Relaxed structures from a DFT study of these cases:
- MoCl5 adsorbed on a full inhibitor layer of 1,2-ethanedithiol (bound by ethanedithiol → C2H4* + 2 S* + H2; 2.0 per nm²) on bare W(110)
- the reaction MoCl5 → MoCl4* + Cl* at a full inhibitor layer of 1,2-ethanedithiol (bound by ethanedithiol → C2H4* + 2 S* + H2; 2.0 per nm²) on bare W(110)
- MoCl5 adsorbed on a full inhibitor layer of 1,2-ethanedithiol (bound by ethanedithiol → C2H4* + 2 S* + H2; 2.0 per nm²), less one molecule per cell, on bare W(110)
- the reaction MoCl5 → MoCl4* + Cl* at a full inhibitor layer of 1,2-ethanedithiol (bound by ethanedithiol → C2H4* + 2 S* + H2; 2.0 per nm²), less one molecule per cell, on bare W(110)

They can include metastable forms and reference structures, such as a clean host or a free molecule. Learned potentials proposed many of the starting structures, and made any amorphous part.

A slab (C6Cl5H12MoS6W84, net moment 2 μB), relaxed in r2SCAN+rVV10 with the first 42 atoms held:
114
Lattice="12.9382 0 0 -5.9863 11.47 0 0 0 27.5" pbc="T T F"
W 3.862 0.273 6
W 11.586 0.819 6
W 6.373 1.365 6
W 1.159 1.912 6
W 8.883 2.458 6
W 3.669 3.004 6
W -1.545 3.55 6
W 6.179 4.096 6
W 0.965 4.643 6
W 8.69 5.189 6
W 3.476 5.735 6
W -1.738 6.281 6
W 5.986 6.827 6
W 0.772 7.374 6
W 8.497 7.92 6
W 3.283 8.466 6
W -1.931 9.012 6
W 5.793 9.558 6
W 0.579 10.104 6
W -4.635 10.651 6
W 3.09 11.197 6
W 0 0 8.235
W 7.724 0.546 8.235
W 2.51 1.092 8.235
W 10.235 1.639 8.235
W 5.021 2.185 8.235
W -0.193 2.731 8.235
W 7.531 3.277 8.235
W 2.317 3.823 8.235
W 10.042 4.37 8.235
W 4.828 4.916 8.235
W -0.386 5.462 8.235
W 7.338 6.008 8.235
W 2.124 6.554 8.235
W -3.09 7.101 8.235
W 4.635 7.647 8.235
W -0.579 8.193 8.235
W 7.145 8.739 8.235
W 1.931 9.285 8.235
W -3.283 9.832 8.235
W 4.441 10.378 8.235
W -0.772 10.924 8.235
W 3.832 0.287 10.44
W 1.123 1.907 10.431
W -1.536 3.54 10.44
W 3.281 8.465 10.423
W 0.579 10.115 10.436
W 11.592 0.831 10.462
W 6.372 1.377 10.519
W 8.883 2.442 10.484
W 3.676 3.025 10.473
W 6.17 4.097 10.514
W 0.964 4.639 10.466
W 8.716 5.178 10.46
W 3.483 5.755 10.462
W -1.732 6.29 10.467
W 5.999 6.823 10.453
W 0.776 7.393 10.469
W 8.491 7.909 10.511
W -1.939 9.004 10.524
W 5.801 9.553 10.497
W -4.632 10.639 10.474
W 3.081 11.192 10.478
W 10.035 4.387 12.538
W 2.442 1.105 12.554
W 10.213 1.696 12.646
W 2.318 3.864 12.618
W -0.337 5.453 12.613
W 7.425 5.996 12.645
W 2.115 6.508 12.645
W 4.464 10.398 12.612
W -0.745 10.907 12.648
W 7.731 0.477 12.73
W 4.943 2.133 12.709
W -0.177 2.776 12.734
W 4.832 4.896 12.733
W 4.612 7.674 12.659
W -0.584 8.16 12.683
W 7.091 8.746 12.705
W 1.963 9.273 12.688
W -3.25 9.827 12.673
W 6.921 11.441 12.723
W 7.491 3.232 12.805
W -3.014 7.172 12.869
S 3.821 0.465 14.364
S 6.133 6.989 14.377
S 2.944 7.891 14.422
S 0.756 10.396 14.434
S 8.668 1.847 14.517
S 5.726 3.542 14.489
C 1.014 3.295 14.573
C -0.228 4.077 14.57
Cl 9.095 5.493 14.604
C 5.666 11.048 14.572
H 1.942 3.939 14.675
H -0.024 5.191 14.657
C -1.804 7.756 14.711
C -3.096 8.482 14.71
H 4.794 10.357 14.719
C 6.963 10.365 14.662
H -0.933 8.422 14.868
H 6.9 9.289 14.908
H -2.981 9.569 14.875
H 11.489 0.459 15.186
H 1.106 2.455 15.259
H -1.029 3.801 15.251
H -5.191 10.816 15.268
H -1.714 6.905 15.38
H -3.879 8.119 15.373
Cl 3.328 10.804 16.83
Cl 6.361 1.616 17.034
Cl 10.058 3.2 17.127
Mo 8.599 1.446 17.167
Cl 8.645 1.282 19.445

A slab (C6Cl5H12MoS6W84, net moment 2 μB), relaxed in r2SCAN+rVV10 with the first 42 atoms held:
114
Lattice="12.9382 0 0 -5.9863 11.47 0 0 0 27.5" pbc="T T F"
W 3.862 0.273 6
W 11.586 0.819 6
W 6.373 1.365 6
W 1.159 1.912 6
W 8.883 2.458 6
W 3.669 3.004 6
W -1.545 3.55 6
W 6.179 4.096 6
W 0.965 4.643 6
W 8.69 5.189 6
W 3.476 5.735 6
W -1.738 6.281 6
W 5.986 6.827 6
W 0.772 7.374 6
W 8.497 7.92 6
W 3.283 8.466 6
W -1.931 9.012 6
W 5.793 9.558 6
W 0.579 10.104 6
W -4.635 10.651 6
W 3.09 11.197 6
W 0 0 8.235
W 7.724 0.546 8.235
W 2.51 1.092 8.235
W 10.235 1.639 8.235
W 5.021 2.185 8.235
W -0.193 2.731 8.235
W 7.531 3.277 8.235
W 2.317 3.823 8.235
W 10.042 4.37 8.235
W 4.828 4.916 8.235
W -0.386 5.462 8.235
W 7.338 6.008 8.235
W 2.124 6.554 8.235
W -3.09 7.101 8.235
W 4.635 7.647 8.235
W -0.579 8.193 8.235
W 7.145 8.739 8.235
W 1.931 9.285 8.235
W -3.283 9.832 8.235
W 4.441 10.378 8.235
W -0.772 10.924 8.235
W 3.832 0.286 10.445
W 1.126 1.905 10.433
W -1.534 3.541 10.443
W 3.277 8.468 10.423
W 0.579 10.115 10.437
W 11.6 0.828 10.452
W 6.369 1.375 10.513
W 8.888 2.444 10.476
W 3.675 3.028 10.476
W 6.168 4.1 10.51
W 0.967 4.638 10.466
W 8.719 5.177 10.451
W 3.485 5.756 10.471
W -1.731 6.29 10.464
W 5.998 6.821 10.463
W 0.778 7.392 10.466
W 8.49 7.909 10.514
W -1.939 9.006 10.521
W 5.801 9.552 10.498
W -4.633 10.638 10.48
W 3.081 11.193 10.471
W 10.032 4.399 12.54
W 2.44 1.106 12.559
W 10.233 1.686 12.634
W 2.321 3.868 12.625
W -0.341 5.444 12.611
W 7.459 5.981 12.639
W 2.101 6.509 12.649
W 4.46 10.405 12.61
W 7.746 0.501 12.713
W 4.942 2.13 12.705
W -0.172 2.77 12.729
W 4.578 7.704 12.652
W -0.588 8.152 12.669
W 7.076 8.73 12.701
W 1.949 9.287 12.701
W -3.244 9.828 12.67
W -0.726 10.902 12.659
W 6.905 11.431 12.745
W 7.477 3.253 12.764
W 4.849 4.904 12.753
W -3.014 7.179 12.879
S 6.054 6.87 14.342
S 3.822 0.454 14.361
S 2.918 7.883 14.434
S 8.71 1.949 14.453
S 5.752 3.49 14.499
S 0.811 10.481 14.456
C 1.014 3.294 14.575
C -0.236 4.063 14.572
C 5.644 11 14.602
H 1.933 3.952 14.678
H -0.049 5.179 14.664
Cl 9.131 5.523 14.663
C -1.776 7.79 14.7
C -3.073 8.504 14.703
H 4.775 10.303 14.739
C 6.948 10.319 14.669
H -0.908 8.471 14.827
H 6.892 9.235 14.894
H -2.969 9.594 14.859
H 11.473 0.408 15.222
H 1.118 2.454 15.259
H -1.034 3.782 15.255
H -5.208 10.757 15.287
H -1.666 6.954 15.384
H -3.847 8.142 15.374
Cl 7.751 3.765 17.463
Cl -1.87 5.437 17.721
Cl 7.878 7.475 17.659
Mo 8.874 5.537 18.222
Cl 8.781 5.459 20.456

A slab (C6Cl5H12MoS6W84, net moment 1.7 μB), relaxed in r2SCAN+rVV10 with the first 42 atoms held:
114
Lattice="12.9382 0 0 -5.9863 11.47 0 0 0 27.5" pbc="T T F"
W 3.862 0.273 6
W 11.586 0.819 6
W 6.373 1.365 6
W 1.159 1.912 6
W 8.883 2.458 6
W 3.669 3.004 6
W -1.545 3.55 6
W 6.179 4.096 6
W 0.965 4.643 6
W 8.69 5.189 6
W 3.476 5.735 6
W -1.738 6.281 6
W 5.986 6.827 6
W 0.772 7.374 6
W 8.497 7.92 6
W 3.283 8.466 6
W -1.931 9.012 6
W 5.793 9.558 6
W 0.579 10.104 6
W -4.635 10.651 6
W 3.09 11.197 6
W 0 0 8.235
W 7.724 0.546 8.235
W 2.51 1.092 8.235
W 10.235 1.639 8.235
W 5.021 2.185 8.235
W -0.193 2.731 8.235
W 7.531 3.277 8.235
W 2.317 3.823 8.235
W 10.042 4.37 8.235
W 4.828 4.916 8.235
W -0.386 5.462 8.235
W 7.338 6.008 8.235
W 2.124 6.554 8.235
W -3.09 7.101 8.235
W 4.635 7.647 8.235
W -0.579 8.193 8.235
W 7.145 8.739 8.235
W 1.931 9.285 8.235
W -3.283 9.832 8.235
W 4.441 10.378 8.235
W -0.772 10.924 8.235
W 3.833 0.277 10.447
W 11.599 0.817 10.442
W 1.124 1.907 10.434
W 6.001 6.817 10.447
W 3.283 8.467 10.437
W 0.58 10.117 10.443
W 6.37 1.37 10.513
W 8.891 2.451 10.467
W 3.671 3.024 10.48
W -1.549 3.548 10.468
W 6.159 4.092 10.496
W 0.962 4.639 10.476
W 8.722 5.171 10.455
W 3.479 5.755 10.468
W -1.728 6.284 10.459
W 0.779 7.391 10.477
W 8.491 7.919 10.487
W -1.935 9.016 10.514
W 5.799 9.551 10.499
W -4.629 10.636 10.484
W 3.08 11.187 10.48
W 2.443 1.107 12.561
W 10.26 1.629 12.599
W 2.32 3.875 12.633
W 9.994 4.383 12.644
W -0.372 5.423 12.63
W 7.425 6.001 12.582
W 4.602 7.674 12.648
W 4.461 10.422 12.649
W 7.753 0.546 12.708
W 4.959 2.123 12.696
W -0.148 2.75 12.722
W 7.473 3.287 12.739
W 2.099 6.516 12.663
W -3.052 7.126 12.748
W -0.598 8.142 12.666
W 7.086 8.731 12.694
W 1.937 9.299 12.713
W -3.227 9.835 12.689
W -0.713 10.891 12.669
W 6.903 11.425 12.738
W 4.826 4.905 12.759
S 6.133 6.842 14.341
S 3.751 0.32 14.359
S 9.185 2.757 14.401
S 2.982 7.949 14.403
S 5.78 3.483 14.485
S 0.865 10.584 14.454
C 1.034 3.28 14.572
C -0.224 4.048 14.578
C -1.871 7.595 14.635
C -3.161 8.306 14.649
C 5.685 10.986 14.619
H 1.934 3.951 14.711
H -0.015 5.151 14.714
C 6.988 10.298 14.659
H -0.988 8.254 14.825
H 4.826 10.294 14.816
H 6.899 9.222 14.911
H -3.069 9.389 14.868
H 11.537 0.397 15.24
H 1.137 2.438 15.253
H -1.014 3.744 15.26
H -1.768 6.728 15.279
H -3.961 7.901 15.268
H -5.161 10.725 15.276
Cl 3.487 5.581 16.426
Cl 0.744 7.458 16.766
Cl 2.899 10.052 16.901
Mo 3.086 7.759 17.145
Cl 5.432 8.116 17.224
Cl 2.875 7.473 19.349

A slab (C6Cl5H12MoS6W84, net moment 1.6 μB), relaxed in r2SCAN+rVV10 with the first 42 atoms held:
114
Lattice="12.9382 0 0 -5.9863 11.47 0 0 0 27.5" pbc="T T F"
W 3.862 0.273 6
W 11.586 0.819 6
W 6.373 1.365 6
W 1.159 1.912 6
W 8.883 2.458 6
W 3.669 3.004 6
W -1.545 3.55 6
W 6.179 4.096 6
W 0.965 4.643 6
W 8.69 5.189 6
W 3.476 5.735 6
W -1.738 6.281 6
W 5.986 6.827 6
W 0.772 7.374 6
W 8.497 7.92 6
W 3.283 8.466 6
W -1.931 9.012 6
W 5.793 9.558 6
W 0.579 10.104 6
W -4.635 10.651 6
W 3.09 11.197 6
W 0 0 8.235
W 7.724 0.546 8.235
W 2.51 1.092 8.235
W 10.235 1.639 8.235
W 5.021 2.185 8.235
W -0.193 2.731 8.235
W 7.531 3.277 8.235
W 2.317 3.823 8.235
W 10.042 4.37 8.235
W 4.828 4.916 8.235
W -0.386 5.462 8.235
W 7.338 6.008 8.235
W 2.124 6.554 8.235
W -3.09 7.101 8.235
W 4.635 7.647 8.235
W -0.579 8.193 8.235
W 7.145 8.739 8.235
W 1.931 9.285 8.235
W -3.283 9.832 8.235
W 4.441 10.378 8.235
W -0.772 10.924 8.235
W 3.835 0.278 10.448
W 11.603 0.818 10.435
W 1.125 1.906 10.431
W 3.284 8.466 10.437
W 6.373 1.371 10.521
W 8.89 2.449 10.468
W 3.672 3.025 10.477
W -1.553 3.548 10.467
W 6.159 4.096 10.492
W 0.958 4.638 10.475
W 8.722 5.171 10.465
W 3.478 5.756 10.463
W -1.733 6.283 10.462
W 6.001 6.822 10.451
W 0.777 7.391 10.475
W 8.493 7.92 10.489
W -1.932 9.018 10.516
W 5.802 9.552 10.496
W 0.584 10.118 10.451
W -4.626 10.637 10.483
W 3.079 11.19 10.483
W 2.443 1.109 12.559
W 10.273 1.627 12.59
W 2.313 3.874 12.628
W 9.983 4.362 12.647
W -0.376 5.422 12.625
W 7.409 6.014 12.594
W 4.469 10.413 12.638
W 7.773 0.567 12.735
W 4.951 2.128 12.696
W -0.155 2.75 12.723
W 7.452 3.313 12.735
W 4.811 4.911 12.744
W 2.099 6.517 12.659
W -3.059 7.123 12.746
W 4.602 7.682 12.653
W -0.598 8.14 12.668
W 7.089 8.738 12.695
W 1.954 9.288 12.716
W -3.22 9.832 12.693
W -0.702 10.891 12.681
W 6.904 11.43 12.733
S 3.775 0.361 14.348
S 9.067 2.579 14.393
S 6.147 6.892 14.371
S 2.972 7.902 14.416
S 5.745 3.512 14.477
S 0.881 10.551 14.454
C 1.028 3.274 14.57
C -0.231 4.038 14.578
C -1.874 7.586 14.628
C -3.155 8.314 14.639
C 5.687 10.996 14.612
H 1.936 3.943 14.688
H -0.032 5.146 14.691
C 6.994 10.32 14.662
H -0.999 8.254 14.829
H 4.819 10.307 14.787
H 6.929 9.238 14.888
H -3.023 9.391 14.876
H 11.521 0.403 15.235
H 1.138 2.435 15.254
H -1.017 3.739 15.268
H -1.78 6.725 15.282
H -3.954 7.927 15.268
H -5.156 10.75 15.278
Cl 6.517 1.181 16.806
Cl 0.788 8.134 16.756
Cl 3.12 10.54 16.953
Cl -1.6 10.219 17.218
Mo 0.773 10.403 17.261
Cl 0.921 10.371 19.487

A slab (C6Cl5H12MoS6W84, net moment 1.7 μB), relaxed in r2SCAN+rVV10 with the first 42 atoms held:
114
Lattice="12.9382 0 0 -5.9863 11.47 0 0 0 27.5" pbc="T T F"
W 3.862 0.273 6
W 11.586 0.819 6
W 6.373 1.365 6
W 1.159 1.912 6
W 8.883 2.458 6
W 3.669 3.004 6
W -1.545 3.55 6
W 6.179 4.096 6
W 0.965 4.643 6
W 8.69 5.189 6
W 3.476 5.735 6
W -1.738 6.281 6
W 5.986 6.827 6
W 0.772 7.374 6
W 8.497 7.92 6
W 3.283 8.466 6
W -1.931 9.012 6
W 5.793 9.558 6
W 0.579 10.104 6
W -4.635 10.651 6
W 3.09 11.197 6
W 0 0 8.235
W 7.724 0.546 8.235
W 2.51 1.092 8.235
W 10.235 1.639 8.235
W 5.021 2.185 8.235
W -0.193 2.731 8.235
W 7.531 3.277 8.235
W 2.317 3.823 8.235
W 10.042 4.37 8.235
W 4.828 4.916 8.235
W -0.386 5.462 8.235
W 7.338 6.008 8.235
W 2.124 6.554 8.235
W -3.09 7.101 8.235
W 4.635 7.647 8.235
W -0.579 8.193 8.235
W 7.145 8.739 8.235
W 1.931 9.285 8.235
W -3.283 9.832 8.235
W 4.441 10.378 8.235
W -0.772 10.924 8.235
W 3.833 0.277 10.447
W 11.6 0.818 10.442
W 1.124 1.907 10.434
W 6.001 6.818 10.448
W 3.283 8.466 10.439
W 0.58 10.117 10.441
W 6.37 1.372 10.512
W 8.894 2.453 10.467
W 3.671 3.025 10.479
W -1.549 3.548 10.468
W 6.16 4.092 10.497
W 0.962 4.639 10.476
W 8.723 5.172 10.454
W 3.479 5.755 10.469
W -1.729 6.284 10.458
W 0.779 7.39 10.477
W 8.491 7.92 10.487
W -1.935 9.017 10.512
W 5.8 9.551 10.5
W -4.629 10.637 10.484
W 3.08 11.187 10.48
W 2.441 1.107 12.561
W 10.26 1.63 12.602
W 2.319 3.874 12.631
W 9.994 4.386 12.64
W -0.373 5.423 12.631
W 7.424 6 12.581
W 4.462 10.417 12.646
W 7.752 0.548 12.704
W 4.957 2.122 12.695
W -0.15 2.751 12.723
W 7.473 3.287 12.741
W 2.099 6.518 12.662
W -3.055 7.128 12.746
W 4.603 7.671 12.651
W -0.6 8.141 12.663
W 7.085 8.732 12.695
W 1.937 9.297 12.718
W -3.226 9.836 12.688
W -0.71 10.89 12.671
W 6.899 11.424 12.741
W 4.829 4.902 12.761
S 6.137 6.842 14.342
S 3.753 0.323 14.358
S 9.193 2.77 14.401
S 2.981 7.942 14.407
S 5.781 3.474 14.487
S 0.869 10.59 14.456
C 1.038 3.28 14.571
C -0.218 4.048 14.579
C -1.873 7.593 14.631
C -3.161 8.307 14.648
C 5.679 10.981 14.623
H 1.94 3.95 14.707
H -0.008 5.152 14.714
C 6.984 10.298 14.661
H -0.988 8.252 14.82
H 4.824 10.283 14.812
H 6.901 9.222 14.91
H -3.065 9.39 14.865
H 11.525 0.389 15.248
H 1.142 2.439 15.253
H -1.007 3.746 15.265
H -1.77 6.726 15.276
H -3.961 7.905 15.268
H -5.165 10.728 15.278
Cl 3.509 5.528 16.389
Cl 0.735 7.343 16.751
Cl 2.832 9.977 16.957
Mo 3.068 7.686 17.148
Cl 5.407 8.084 17.233
Cl 2.863 7.352 19.347

A slab (C6H12S6W84), relaxed in r2SCAN+rVV10 with the first 42 atoms held:
108
Lattice="12.9382 0 0 -5.9863 11.47 0 0 0 22.5" pbc="T T F"
W 3.862 0.273 6
W 11.586 0.819 6
W 6.373 1.365 6
W 1.159 1.912 6
W 8.883 2.458 6
W 3.669 3.004 6
W -1.545 3.55 6
W 6.179 4.096 6
W 0.965 4.643 6
W 8.69 5.189 6
W 3.476 5.735 6
W -1.738 6.281 6
W 5.986 6.827 6
W 0.772 7.374 6
W 8.497 7.92 6
W 3.283 8.466 6
W -1.931 9.012 6
W 5.793 9.558 6
W 0.579 10.104 6
W -4.635 10.651 6
W 3.09 11.197 6
W 0 0 8.235
W 7.724 0.546 8.235
W 2.51 1.092 8.235
W 10.235 1.639 8.235
W 5.021 2.185 8.235
W -0.193 2.731 8.235
W 7.531 3.277 8.235
W 2.317 3.823 8.235
W 10.042 4.37 8.235
W 4.828 4.916 8.235
W -0.386 5.462 8.235
W 7.338 6.008 8.235
W 2.124 6.554 8.235
W -3.09 7.101 8.235
W 4.635 7.647 8.235
W -0.579 8.193 8.235
W 7.145 8.739 8.235
W 1.931 9.285 8.235
W -3.283 9.832 8.235
W 4.441 10.378 8.235
W -0.772 10.924 8.235
W 3.837 0.278 10.444
W 1.148 1.911 10.419
W 8.705 5.192 10.418
W 3.288 8.466 10.425
W 0.572 10.09 10.433
W 11.582 0.824 10.463
W 6.376 1.36 10.499
W 8.891 2.465 10.466
W 3.682 3.015 10.485
W -1.538 3.552 10.464
W 6.172 4.097 10.52
W 0.955 4.643 10.492
W 3.476 5.732 10.483
W -1.731 6.271 10.479
W 5.994 6.817 10.461
W 0.766 7.375 10.488
W 8.488 7.924 10.474
W -1.931 9.002 10.52
W 5.797 9.551 10.511
W -4.634 10.631 10.479
W 3.083 11.202 10.485
W 7.765 0.595 12.62
W 2.445 1.111 12.593
W -0.149 2.638 12.607
W 9.943 4.415 12.607
W 7.444 6.029 12.586
W 2.119 6.502 12.612
W 4.409 10.481 12.649
W -0.721 10.892 12.647
W 10.207 1.658 12.664
W 4.986 2.106 12.694
W 7.507 3.272 12.711
W -0.366 5.399 12.685
W 4.557 7.669 12.668
W -0.548 8.166 12.725
W 7.111 8.772 12.711
W 1.947 9.246 12.687
W -3.239 9.818 12.674
W 2.299 3.825 12.754
W 4.852 4.968 12.761
W -3.051 7.156 12.759
W 6.964 11.423 12.756
S -1.654 3.415 14.314
S 3.871 0.456 14.356
S 5.838 3.497 14.45
C 1.402 5.251 14.421
S 6.132 6.887 14.353
S 3.628 9.053 14.43
S 0.443 9.846 14.439
H 0.33 5.361 14.745
C -1.948 7.429 14.684
C -3.136 8.303 14.69
H 1.93 6.156 14.811
C 6.957 10.223 14.77
C 0.186 0.218 14.932
C 2.005 3.97 14.907
H -2.91 9.36 14.923
H -1.001 7.927 14.954
H 7.803 9.656 15.149
H -2.015 6.489 15.226
H 6.021 9.847 15.172
H -3.993 7.97 15.272
H 1.134 0.537 15.355
H 12.281 0.738 15.378
H 1.304 3.293 15.388
H 2.919 4.087 15.487

A slab (C6Cl5H12MoS6W84, net moment 1.9 μB), relaxed in r2SCAN+rVV10 with the first 42 atoms held:
114
Lattice="12.9382 0 0 -5.9863 11.47 0 0 0 27.5" pbc="T T F"
W 3.862 0.273 6
W 11.586 0.819 6
W 6.373 1.365 6
W 1.159 1.912 6
W 8.883 2.458 6
W 3.669 3.004 6
W -1.545 3.55 6
W 6.179 4.096 6
W 0.965 4.643 6
W 8.69 5.189 6
W 3.476 5.735 6
W -1.738 6.281 6
W 5.986 6.827 6
W 0.772 7.374 6
W 8.497 7.92 6
W 3.283 8.466 6
W -1.931 9.012 6
W 5.793 9.558 6
W 0.579 10.104 6
W -4.635 10.651 6
W 3.09 11.197 6
W 0 0 8.235
W 7.724 0.546 8.235
W 2.51 1.092 8.235
W 10.235 1.639 8.235
W 5.021 2.185 8.235
W -0.193 2.731 8.235
W 7.531 3.277 8.235
W 2.317 3.823 8.235
W 10.042 4.37 8.235
W 4.828 4.916 8.235
W -0.386 5.462 8.235
W 7.338 6.008 8.235
W 2.124 6.554 8.235
W -3.09 7.101 8.235
W 4.635 7.647 8.235
W -0.579 8.193 8.235
W 7.145 8.739 8.235
W 1.931 9.285 8.235
W -3.283 9.832 8.235
W 4.441 10.378 8.235
W -0.772 10.924 8.235
W 3.836 0.279 10.425
W 1.159 1.903 10.394
W -1.535 3.544 10.447
W 8.708 5.179 10.425
W 5.995 6.82 10.432
W 3.27 8.472 10.404
W 0.579 10.118 10.423
W 11.58 0.822 10.471
W 6.37 1.366 10.501
W 8.887 2.454 10.502
W 3.677 3.023 10.471
W 6.168 4.1 10.51
W 0.958 4.655 10.485
W 3.466 5.749 10.49
W -1.739 6.265 10.505
W 0.769 7.377 10.492
W 8.493 7.907 10.509
W -1.937 8.998 10.523
W 5.798 9.561 10.504
W -4.625 10.639 10.478
W 3.083 11.209 10.499
W -0.13 2.627 12.547
W 2.423 1.142 12.58
W 7.484 5.982 12.621
W 4.579 7.695 12.62
W 4.478 10.398 12.625
W -0.735 10.904 12.624
W 10.212 1.724 12.698
W 4.938 2.106 12.668
W 7.448 3.246 12.749
W 2.293 3.856 12.737
W 9.918 4.404 12.662
W 4.883 4.959 12.716
W -0.371 5.379 12.685
W 2.127 6.561 12.685
W -0.573 8.171 12.668
W 7.095 8.711 12.675
W 1.938 9.285 12.669
W -3.225 9.842 12.672
W 6.934 11.407 12.742
W 7.765 0.51 12.763
W -2.998 7.208 12.89
S 3.816 0.435 14.335
S -1.465 3.475 14.278
S 6.031 6.855 14.294
S 5.658 3.493 14.442
C 1.374 5.163 14.437
S 3.068 8.133 14.426
S 0.736 10.404 14.419
C 5.778 10.956 14.635
H 0.298 5.252 14.743
Cl 9.035 5.653 14.679
C -1.756 7.752 14.716
C -3.025 8.512 14.726
C 7.06 10.242 14.652
Cl 9.054 1.135 14.838
H -0.858 8.389 14.849
H 4.893 10.306 14.815
C 2.004 3.887 14.895
H 1.881 6.043 14.876
H 6.982 9.157 14.864
H -2.876 9.596 14.868
H 11.671 0.38 15.246
H 1.322 3.163 15.333
H -5.073 10.654 15.255
H -1.676 6.903 15.39
H -3.806 8.18 15.406
H 2.903 4.015 15.494
Mo 7.771 3.212 15.75
Cl 6.624 1.533 16.825
Cl 6.873 4.958 17.003
Cl 9.697 3.268 17.073

A slab (C4Cl5H8MoS4W84, net moment 0.9 μB), relaxed in r2SCAN+rVV10 with the first 42 atoms held:
106
Lattice="12.9382 0 0 -5.9863 11.47 0 0 0 25" pbc="T T F"
W 3.862 0.273 6
W 11.586 0.819 6
W 6.373 1.365 6
W 1.159 1.912 6
W 8.883 2.458 6
W 3.669 3.004 6
W -1.545 3.55 6
W 6.179 4.096 6
W 0.965 4.643 6
W 8.69 5.189 6
W 3.476 5.735 6
W -1.738 6.281 6
W 5.986 6.827 6
W 0.772 7.374 6
W 8.497 7.92 6
W 3.283 8.466 6
W -1.931 9.012 6
W 5.793 9.558 6
W 0.579 10.104 6
W -4.635 10.651 6
W 3.09 11.197 6
W 0 0 8.235
W 7.724 0.546 8.235
W 2.51 1.092 8.235
W 10.235 1.639 8.235
W 5.021 2.185 8.235
W -0.193 2.731 8.235
W 7.531 3.277 8.235
W 2.317 3.823 8.235
W 10.042 4.37 8.235
W 4.828 4.916 8.235
W -0.386 5.462 8.235
W 7.338 6.008 8.235
W 2.124 6.554 8.235
W -3.09 7.101 8.235
W 4.635 7.647 8.235
W -0.579 8.193 8.235
W 7.145 8.739 8.235
W 1.931 9.285 8.235
W -3.283 9.832 8.235
W 4.441 10.378 8.235
W -0.772 10.924 8.235
W 1.135 1.921 10.42
W -1.728 6.292 10.442
W 0.58 10.107 10.439
W 3.849 0.283 10.484
W 11.593 0.812 10.464
W 6.376 1.352 10.521
W 8.883 2.439 10.479
W 3.683 3.003 10.484
W -1.556 3.538 10.468
W 6.164 4.076 10.489
W 0.958 4.639 10.471
W 8.699 5.182 10.456
W 3.482 5.746 10.477
W 6.004 6.809 10.46
W 0.783 7.385 10.467
W 8.491 7.921 10.487
W 3.283 8.451 10.456
W -1.945 9.019 10.499
W 5.779 9.535 10.488
W -4.638 10.652 10.465
W 3.089 11.183 10.497
W 2.414 1.104 12.58
W 2.295 3.862 12.597
W 10.029 4.452 12.573
W -0.364 5.43 12.618
W 7.351 5.978 12.631
W -0.617 8.141 12.632
W 4.454 10.413 12.628
W 6.922 11.458 12.603
W 7.745 0.535 12.72
W 10.248 1.593 12.678
W -0.15 2.749 12.727
W 7.528 3.225 12.748
W 4.838 4.886 12.674
W 2.101 6.531 12.666
W -3.072 7.135 12.737
W 4.619 7.613 12.698
W 7.131 8.787 12.651
W 1.897 9.278 12.697
W -3.277 9.844 12.727
W -0.706 10.854 12.663
W 4.982 2.158 12.784
S 3.75 0.272 14.333
S 9.413 3.088 14.386
S 6.366 7.259 14.395
S 2.989 7.962 14.431
C 1.055 3.271 14.567
C -0.218 4.01 14.577
C -1.848 7.608 14.607
Cl 0.924 10.598 14.596
H 1.943 3.961 14.672
H -0.046 5.122 14.686
C -3.163 8.272 14.651
Cl 4.825 3.668 14.829
H -0.995 8.32 14.757
H -3.126 9.358 14.887
H 1.179 2.431 15.244
H -1.708 6.739 15.244
H -1.001 3.693 15.26
H -3.94 7.825 15.267
Mo 7.175 2.49 15.405
Cl 8.682 1.048 16.46
Cl 7.542 4.447 16.538
Cl 5.569 1.435 16.738
